Relaxed structures from a DFT study of Ti on Hf's site next to a vacancy of O in HfO2 (Pca21)

They can include metastable forms and reference structures, such as a clean host or a free molecule. Learned potentials proposed many of the starting structures, and made any amorphous part.

A periodic cell (Hf47O95Ti, charge -1, net moment 1 μB), relaxed in DD-r2SCAN (21.2% exact exchange):
143
Lattice="-5.2256 -10.0338 5.043 -5.2256 5.0169 -10.086 5.2256 -5.0169 -10.086" pbc="T T T"
Hf -0.199 -1.145 -17.679
O -1.397 -4.821 -16.39
O -1.392 0.201 -16.388
O -0.693 -2.147 -15.827
Hf -2.452 -6.186 -15.133
Hf 0.168 -3.838 -15.117
Hf -2.441 -1.164 -15.122
Ti -4.93 -8.876 -14.998
O -3.835 -5.221 -13.864
O -1.217 -4.811 -13.862
O -3.832 -0.193 -13.864
O -1.214 0.197 -13.872
O -4.519 -7.928 -13.288
O -1.919 -7.164 -13.323
O -4.531 -2.863 -13.306
O 0.689 -2.859 -13.308
O -1.925 -2.152 -13.305
Hf -2.772 -8.88 -12.644
Hf -5.39 -6.205 -12.605
Hf -0.176 -6.185 -12.602
Hf -2.785 -3.851 -12.602
Hf 2.454 -3.859 -12.589
Hf -0.169 -1.167 -12.61
Hf -2.788 1.176 -12.6
O -3.994 -10.233 -11.425
O 3.778 -4.894 -11.389
O -1.382 -9.843 -11.341
O -4.014 -5.215 -11.344
O 1.186 -5.204 -11.342
O -1.41 -4.828 -11.342
O -4.008 -0.197 -11.344
O -1.395 0.197 -11.349
O -3.312 -7.886 -10.776
O -5.92 -7.174 -10.781
O -0.701 -7.178 -10.786
O -3.309 -2.862 -10.786
O 1.902 -2.869 -10.785
O -5.919 -2.162 -10.791
O -0.702 -2.152 -10.793
O -3.307 2.159 -10.789
Hf -2.428 -11.205 -10.091
Hf -5.045 -8.872 -10.105
Hf 0.169 -8.875 -10.072
Hf -2.448 -6.2 -10.079
Hf 2.789 -6.166 -10.087
Hf -5.061 -3.856 -10.078
Hf 0.159 -3.847 -10.081
Hf -2.445 -1.165 -10.084
Hf -5.053 1.171 -10.083
O -3.831 -10.23 -8.86
O -1.212 -9.857 -8.81
O -3.828 -5.212 -8.821
O 1.388 -5.21 -8.825
O -6.436 -4.831 -8.819
O -1.221 -4.825 -8.82
O 4.011 -4.818 -8.831
O -3.826 -0.184 -8.819
O -6.432 0.193 -8.823
O -1.22 0.206 -8.83
O -1.921 -12.2 -8.276
O -4.534 -7.885 -8.266
O 0.69 -7.874 -8.263
O -7.141 -7.174 -8.258
O -1.917 -7.176 -8.261
O 3.3 -7.179 -8.27
O -4.522 -2.856 -8.27
O 0.699 -2.859 -8.268
O -7.131 -2.165 -8.273
O -1.912 -2.154 -8.276
O -4.514 2.198 -8.299
Hf -2.78 -8.878 -7.568
Hf 2.439 -8.864 -7.559
Hf -0.167 -6.182 -7.558
Hf 2.453 -3.854 -7.573
Hf -2.781 -3.847 -7.562
Hf -5.392 -1.166 -7.558
Hf -0.165 -1.164 -7.57
Hf -2.783 1.183 -7.558
Hf -0.174 -11.249 -7.502
Hf -5.399 -6.193 -7.548
Hf -8.028 -3.83 -7.524
O -4.005 -10.229 -6.321
O 1.21 -10.197 -6.301
O -1.401 -9.829 -6.291
O -4.007 -5.205 -6.303
O 1.22 -5.204 -6.302
O -6.621 -4.813 -6.296
O -1.397 -4.82 -6.301
O -4.01 -0.182 -6.304
O -1.394 0.192 -6.314
O -9.234 -5.209 -6.211
O -3.312 -7.871 -5.755
O -3.311 -2.855 -5.751
O -8.546 -2.799 -5.802
O -0.695 -2.158 -5.761
O -0.705 -12.204 -5.739
O 1.915 -7.868 -5.738
O -5.928 -7.158 -5.723
O -0.695 -7.166 -5.741
O 1.923 -2.862 -5.734
O -5.914 -2.15 -5.746
O -3.307 2.155 -5.741
Hf -2.407 -11.24 -5.041
Hf -5.053 -8.863 -5.049
Hf 0.163 -8.862 -5.036
Hf -2.444 -6.183 -5.039
Hf -7.711 -6.147 -5.028
Hf -5.057 -3.844 -5.041
Hf 0.173 -3.836 -5.03
Hf -2.436 -1.165 -5.037
O -3.831 -10.227 -3.788
O -1.21 -9.846 -3.773
O -3.834 -5.206 -3.781
O -6.459 -4.818 -3.782
O -1.217 -4.83 -3.781
O -3.826 -0.196 -3.778
O -1.208 0.192 -3.796
O -1.921 -12.178 -3.196
O -4.534 -7.878 -3.228
O -1.917 -7.182 -3.231
O -7.172 -7.138 -3.202
O -4.533 -2.86 -3.227
O 0.692 -2.856 -3.215
O -1.905 -2.166 -3.243
Hf -2.78 -8.877 -2.524
Hf -5.396 -6.185 -2.521
Hf -0.173 -6.188 -2.516
Hf -2.781 -3.838 -2.51
Hf -0.173 -1.142 -2.475
O -4.004 -10.235 -1.252
O -1.394 -9.847 -1.259
O -4.009 -5.217 -1.259
O -1.4 -4.835 -1.26
O -3.302 -7.882 -0.715
O -5.919 -7.187 -0.719
O -3.319 -2.855 -0.711
O -0.711 -2.185 -0.708
Hf -2.442 -11.202 0.018
Hf -5.05 -8.869 0.002
Hf -2.447 -6.191 0.009
O -3.829 -10.23 1.296
O -3.815 -5.203 1.263
O -4.522 -7.868 1.781

A periodic cell (Hf47O95Ti, charge +2), relaxed in r2SCAN:
143
Lattice="-5.2462 -10.0603 5.0588 -5.2462 5.0301 -10.1176 5.2462 -5.0301 -10.1176" pbc="T T T"
Hf -0.131 -1.094 -17.789
O -1.375 0.222 -16.562
O -1.405 -4.829 -16.434
O -0.675 -2.129 -15.923
Hf 0.142 -3.842 -15.221
Hf -2.427 -1.17 -15.23
Ti -4.935 -8.722 -15.064
Hf -2.425 -6.176 -15.145
O -1.222 0.208 -13.959
O -3.825 -5.223 -13.891
O -1.203 -4.822 -13.907
O -3.828 -0.219 -13.926
O -4.528 -7.887 -13.366
O 0.69 -2.837 -13.379
O -1.908 -2.154 -13.382
O -1.883 -7.181 -13.343
O -4.54 -2.874 -13.34
Hf 2.343 -3.757 -12.706
Hf -0.193 -1.128 -12.652
Hf -2.787 1.15 -12.68
Hf -2.745 -8.879 -12.638
Hf -5.401 -6.17 -12.621
Hf -0.133 -6.197 -12.643
Hf -2.772 -3.837 -12.639
O -4.01 -10.244 -11.403
O -1.388 -9.863 -11.37
O -3.997 -5.212 -11.369
O 1.396 -5.249 -11.385
O -1.339 -4.819 -11.383
O -4.025 -0.153 -11.378
O -1.417 0.206 -11.378
O -3.437 2.297 -10.953
O 1.949 -2.883 -10.855
O -3.299 -7.884 -10.831
O -5.932 -7.183 -10.826
O -0.657 -7.174 -10.823
O -3.315 -2.849 -10.827
O -5.948 -2.156 -10.807
O -0.688 -2.155 -10.829
Hf -2.455 -11.222 -10.126
Hf -5.052 -8.869 -10.131
Hf 0.16 -8.912 -10.125
Hf -2.434 -6.188 -10.113
Hf -5.074 -3.859 -10.099
Hf 0.18 -3.85 -10.118
Hf -2.451 -1.174 -10.096
Hf -5.088 1.199 -10.126
Hf 2.67 -6.364 -9.946
O 4.064 -4.83 -9.178
O -3.843 -10.251 -8.854
O -3.855 -0.147 -8.874
O -1.214 -9.847 -8.831
O -3.837 -5.227 -8.844
O 1.381 -5.184 -8.826
O -6.468 -4.825 -8.829
O -1.217 -4.819 -8.849
O -6.479 0.224 -8.847
O -1.216 0.204 -8.805
O 0.77 -7.83 -8.367
O -1.922 -12.193 -8.308
O -4.54 -7.898 -8.294
O -7.164 -7.213 -8.32
O -1.913 -7.203 -8.304
O -4.542 -2.85 -8.305
O 0.697 -2.824 -8.328
O -7.193 -2.154 -8.27
O -1.935 -2.15 -8.278
O -4.521 2.22 -8.345
O 3.334 -7.181 -8.216
Hf -0.169 -11.233 -7.591
Hf -2.793 -8.895 -7.575
Hf 2.437 -8.921 -7.562
Hf -5.439 -6.213 -7.578
Hf -0.19 -6.203 -7.585
Hf -2.805 -3.856 -7.583
Hf 2.441 -3.81 -7.6
Hf -5.425 -1.174 -7.597
Hf -2.795 1.159 -7.552
Hf -8.091 -3.838 -7.54
Hf -0.177 -1.168 -7.546
O -4.034 -10.264 -6.312
O 1.209 -10.268 -6.306
O -1.405 -9.95 -6.296
O -4.07 -5.21 -6.317
O 1.228 -5.237 -6.332
O -9.598 -4.992 -6.301
O -6.757 -4.883 -6.297
O -1.42 -4.853 -6.321
O -4.047 -0.185 -6.342
O -1.424 0.195 -6.21
O -0.693 -12.437 -5.786
O -3.324 -7.906 -5.765
O 1.926 -7.909 -5.758
O -5.965 -7.216 -5.751
O -0.707 -7.228 -5.79
O -3.328 -2.86 -5.764
O 1.923 -2.861 -5.802
O -5.951 -2.175 -5.781
O -0.702 -2.177 -5.753
O -3.326 2.169 -5.756
O -8.558 -2.849 -5.69
Hf 0.169 -3.895 -5.084
Hf -2.463 -11.242 -5.025
Hf -5.07 -8.894 -5.041
Hf 0.174 -8.887 -5.03
Hf -7.702 -6.232 -4.999
Hf -2.458 -6.218 -5.049
Hf -5.089 -3.856 -5.046
Hf -2.467 -1.213 -5.01
O -3.826 -10.259 -3.778
O -1.208 -9.876 -3.782
O -9.049 -5.169 -3.802
O -3.833 -5.236 -3.794
O -1.202 -4.858 -3.796
O -6.435 -4.84 -3.768
O -3.862 -0.169 -3.813
O -1.225 0.22 -3.515
O -4.515 -2.855 -3.251
O 0.722 -2.899 -3.303
O -1.896 -12.219 -3.236
O -4.535 -7.9 -3.238
O -7.165 -7.205 -3.231
O -1.914 -7.203 -3.23
O -1.892 -2.198 -3.246
Hf -2.795 -8.885 -2.505
Hf -5.395 -6.221 -2.517
Hf -0.155 -6.206 -2.516
Hf -2.781 -3.893 -2.543
Hf -0.103 -1.279 -2.527
O -1.393 -9.862 -1.253
O -4.017 -5.26 -1.261
O -1.388 -4.819 -1.257
O -4.038 -10.247 -1.23
O -3.337 -7.909 -0.686
O -5.951 -7.206 -0.7
O -3.322 -2.947 -0.718
O -0.805 -2.05 -0.728
Hf -2.447 -11.228 0.012
Hf -2.456 -6.21 0.011
Hf -5.083 -8.884 0.062
O -3.833 -10.279 1.313
O -3.862 -5.221 1.279
O -4.53 -7.857 1.798

A periodic cell (Hf47O95Ti, charge +1, net moment 1 μB), relaxed in r2SCAN:
143
Lattice="-5.2462 -10.0603 5.0588 -5.2462 5.0301 -10.1176 5.2462 -5.0301 -10.1176" pbc="T T T"
Hf -0.177 -1.145 -17.766
O -1.397 0.2 -16.457
O -1.419 -4.868 -16.439
O -0.699 -2.172 -15.935
Hf -2.488 -6.237 -15.181
Hf 0.151 -3.841 -15.162
Hf -2.443 -1.175 -15.194
O -3.845 -5.241 -13.906
O -1.229 -4.864 -13.924
O -3.84 -0.217 -13.918
O -1.216 0.185 -13.924
O -1.907 -7.228 -13.39
O -4.547 -2.873 -13.352
O -1.909 -2.182 -13.379
O -4.559 -7.902 -13.324
O 0.699 -2.866 -13.349
Hf -2.815 -8.904 -12.701
Hf -2.797 -3.863 -12.651
Hf -2.798 1.155 -12.671
Hf -5.427 -6.201 -12.626
Hf -0.17 -6.193 -12.642
Hf 2.466 -3.85 -12.638
Hf -0.176 -1.171 -12.648
O -4.019 -10.266 -11.452
O -1.404 -9.86 -11.384
O -4.03 -5.222 -11.373
O 1.234 -5.216 -11.384
O -1.404 -4.836 -11.388
O 3.914 -4.828 -11.402
O -4.022 -0.166 -11.376
O -1.415 0.2 -11.378
O -3.324 -7.901 -10.85
O -3.374 2.277 -10.922
O -5.965 -7.181 -10.797
O -0.697 -7.181 -10.826
O -3.322 -2.859 -10.835
O 1.938 -2.873 -10.81
O -5.942 -2.152 -10.828
O -0.697 -2.16 -10.824
Hf -2.453 -11.223 -10.127
Hf -5.072 -8.886 -10.139
Hf 0.168 -8.863 -10.105
Hf -2.465 -6.205 -10.116
Hf 2.8 -6.161 -10.125
Hf -5.078 -3.857 -10.112
Hf 0.167 -3.857 -10.111
Hf -2.446 -1.18 -10.109
Hf -5.073 1.183 -10.125
O -3.846 -10.254 -8.875
O -1.219 -9.859 -8.851
O 1.4 -5.221 -8.853
O -1.227 -4.83 -8.852
O 4.015 -4.793 -8.875
O -3.841 -0.18 -8.854
O -6.451 0.219 -8.856
O -3.849 -5.228 -8.84
O -6.462 -4.815 -8.821
O -1.215 0.191 -8.839
O -1.918 -12.222 -8.295
O -4.549 -7.896 -8.304
O 0.698 -7.889 -8.288
O -7.156 -7.227 -8.307
O -1.926 -7.2 -8.301
O 3.33 -7.184 -8.322
O 0.688 -2.862 -8.288
O -4.546 -2.846 -8.314
O -1.927 -2.158 -8.278
O -7.162 -2.127 -8.331
O -4.501 2.201 -8.341
Hf -0.176 -11.214 -7.584
Hf -2.798 -8.887 -7.591
Hf 2.459 -8.875 -7.581
Hf -5.446 -6.221 -7.573
Hf -0.181 -6.198 -7.587
Hf -2.814 -3.855 -7.583
Hf 2.445 -3.847 -7.584
Hf -8.005 -3.738 -7.556
Hf -5.413 -1.155 -7.602
Hf -0.17 -1.174 -7.552
Hf -2.803 1.145 -7.558
O -4.024 -10.27 -6.314
O 1.216 -10.27 -6.316
O -1.407 -9.869 -6.315
O -4.101 -5.201 -6.307
O 1.215 -5.225 -6.328
O -6.852 -4.96 -6.305
O -1.439 -4.848 -6.321
O -4.051 -0.193 -6.317
O -1.416 0.193 -6.315
O -6.027 -2.252 -5.854
O -3.316 -7.903 -5.767
O 1.924 -7.904 -5.767
O -0.698 -7.192 -5.757
O -8.651 -2.948 -5.761
O -3.355 -2.855 -5.765
O 1.917 -2.858 -5.756
O -0.722 -2.174 -5.755
O -3.321 2.157 -5.755
O -0.695 -12.221 -5.742
O -5.914 -7.235 -5.737
Hf 0.166 -8.891 -5.052
Hf 0.163 -3.87 -5.066
Hf -2.477 -1.16 -5.076
Ti 0.044 -13.776 -4.956
Hf -2.454 -11.231 -5.037
Hf -5.054 -8.921 -5.036
Hf -2.459 -6.215 -5.047
Hf -5.093 -3.849 -5.031
Hf -7.626 -6.316 -4.925
O -9.121 -5.207 -3.983
O -1.22 -9.858 -3.776
O -3.833 -5.231 -3.777
O -6.437 -4.867 -3.77
O -1.221 -4.839 -3.79
O -3.843 -0.194 -3.789
O -1.235 0.187 -3.806
O -3.836 -10.264 -3.743
O -4.539 -2.858 -3.253
O 0.684 -2.89 -3.26
O -1.93 -2.167 -3.254
O -1.929 -12.214 -3.221
O -4.534 -7.901 -3.219
O -7.131 -7.219 -3.164
O -1.922 -7.195 -3.223
Hf -0.27 -1.233 -2.558
Hf -2.785 -8.883 -2.493
Hf -5.373 -6.202 -2.489
Hf -0.16 -6.206 -2.53
Hf -2.799 -3.87 -2.524
O -4.013 -5.206 -1.251
O -1.393 -4.811 -1.266
O -4.042 -10.255 -1.151
O -1.415 -9.869 -1.232
O -3.32 -7.882 -0.687
O -5.93 -7.19 -0.68
O -3.313 -2.844 -0.717
O -0.68 -2.132 -0.723
Hf -2.447 -6.173 -0.014
Hf -2.461 -11.235 0.062
Hf -5.083 -8.856 0.052
O -3.831 -5.207 1.271
O -3.845 -10.278 1.539
O -4.53 -7.861 1.813

A periodic cell (Hf47O95Ti, charge -1, net moment 1 μB), relaxed in r2SCAN:
143
Lattice="-5.2462 -10.0603 5.0588 -5.2462 5.0301 -10.1176 5.2462 -5.0301 -10.1176" pbc="T T T"
Hf -0.204 -1.146 -17.742
O -1.407 -4.83 -16.44
O -1.401 0.205 -16.444
O -0.693 -2.151 -15.874
Hf -2.46 -6.198 -15.183
Hf 0.169 -3.846 -15.167
Hf -2.449 -1.165 -15.173
Ti -4.918 -8.914 -15.023
O -3.846 -5.237 -13.904
O -1.218 -4.82 -13.903
O -3.843 -0.196 -13.906
O -1.214 0.2 -13.916
O -1.928 -7.184 -13.367
O -4.535 -7.948 -13.329
O -4.551 -2.87 -13.346
O 0.689 -2.865 -13.349
O -1.936 -2.157 -13.346
Hf -2.779 -8.905 -12.689
Hf -0.171 -1.169 -12.654
Hf -5.413 -6.218 -12.645
Hf -0.179 -6.202 -12.644
Hf -2.797 -3.86 -12.643
Hf 2.461 -3.871 -12.632
Hf -2.801 1.18 -12.643
O -4.011 -10.262 -11.467
O -1.39 -9.868 -11.372
O -4.036 -5.229 -11.377
O 1.18 -5.219 -11.375
O 3.778 -4.916 -11.432
O -1.423 -4.84 -11.375
O -4.028 -0.199 -11.378
O -1.404 0.2 -11.384
O -3.325 -7.904 -10.811
O -5.942 -7.194 -10.814
O -0.703 -7.2 -10.82
O -3.321 -2.868 -10.819
O 1.913 -2.878 -10.818
O -5.941 -2.168 -10.825
O -0.703 -2.158 -10.828
O -3.319 2.167 -10.825
Hf -2.435 -11.235 -10.125
Hf -5.062 -8.896 -10.143
Hf 0.169 -8.9 -10.104
Hf -2.458 -6.218 -10.112
Hf 2.795 -6.184 -10.123
Hf -5.081 -3.865 -10.111
Hf 0.158 -3.856 -10.115
Hf -2.454 -1.167 -10.119
Hf -5.071 1.175 -10.118
O -3.841 -10.258 -8.89
O 1.398 -5.225 -8.85
O 4.033 -4.824 -8.869
O -1.221 0.21 -8.857
O -1.211 -9.884 -8.832
O -3.838 -5.227 -8.846
O -6.455 -4.843 -8.844
O -1.22 -4.836 -8.845
O -3.836 -0.185 -8.845
O -6.453 0.196 -8.849
O -1.93 -12.234 -8.298
O -4.552 -7.905 -8.293
O 0.692 -7.893 -8.29
O -7.17 -7.193 -8.283
O -1.926 -7.197 -8.286
O 3.309 -7.196 -8.297
O -4.542 -2.861 -8.296
O 0.7 -2.865 -8.294
O -7.16 -2.172 -8.301
O -1.92 -2.16 -8.302
O -4.532 2.207 -8.327
Hf -2.79 -8.904 -7.594
Hf 2.447 -8.886 -7.585
Hf -5.42 -6.211 -7.574
Hf -0.169 -6.198 -7.584
Hf -2.792 -3.856 -7.589
Hf 2.46 -3.863 -7.6
Hf -8.059 -3.835 -7.55
Hf -5.413 -1.168 -7.585
Hf -0.167 -1.165 -7.597
Hf -2.795 1.187 -7.583
Hf -0.175 -11.286 -7.519
O -4.025 -10.259 -6.341
O 1.211 -10.221 -6.319
O -1.412 -9.856 -6.306
O -4.029 -5.219 -6.32
O 1.219 -5.218 -6.32
O -6.655 -4.823 -6.313
O -1.408 -4.832 -6.319
O -4.031 -0.183 -6.322
O -1.404 0.194 -6.333
O -9.28 -5.224 -6.212
O -3.324 -7.891 -5.774
O 1.924 -7.886 -5.756
O -0.697 -7.186 -5.76
O -3.323 -2.861 -5.769
O 1.932 -2.869 -5.751
O -8.58 -2.799 -5.827
O -5.936 -2.155 -5.765
O -0.697 -2.164 -5.78
O -3.318 2.161 -5.757
O -0.699 -12.241 -5.744
O -5.95 -7.177 -5.739
Hf -2.412 -11.275 -5.057
Hf -5.071 -8.888 -5.069
Hf 0.163 -8.884 -5.053
Hf -2.454 -6.2 -5.057
Hf -5.077 -3.853 -5.06
Hf -2.445 -1.168 -5.056
Hf -7.738 -6.162 -5.043
Hf 0.173 -3.845 -5.048
O -3.842 -10.256 -3.798
O -1.21 -9.869 -3.781
O -3.844 -5.222 -3.791
O -6.478 -4.831 -3.79
O -1.218 -4.842 -3.791
O -3.837 -0.199 -3.788
O -1.208 0.193 -3.809
O -1.913 -2.175 -3.256
O -1.929 -12.211 -3.203
O -4.554 -7.899 -3.238
O -7.206 -7.152 -3.207
O -1.927 -7.202 -3.242
O -4.553 -2.866 -3.239
O 0.692 -2.863 -3.225
Hf -2.792 -8.9 -2.534
Hf -5.416 -6.202 -2.529
Hf -0.174 -6.204 -2.526
Hf -2.793 -3.849 -2.521
Hf -0.177 -1.145 -2.484
O -4.024 -10.265 -1.251
O -1.405 -9.872 -1.26
O -4.029 -5.233 -1.26
O -1.41 -4.846 -1.263
O -3.313 -7.902 -0.716
O -5.94 -7.208 -0.72
O -3.332 -2.862 -0.716
O -0.714 -2.193 -0.71
Hf -2.451 -11.232 0.018
Hf -5.069 -8.892 0
Hf -2.456 -6.206 0.006
O -3.839 -10.261 1.31
O -3.824 -5.219 1.27
O -4.542 -7.89 1.787
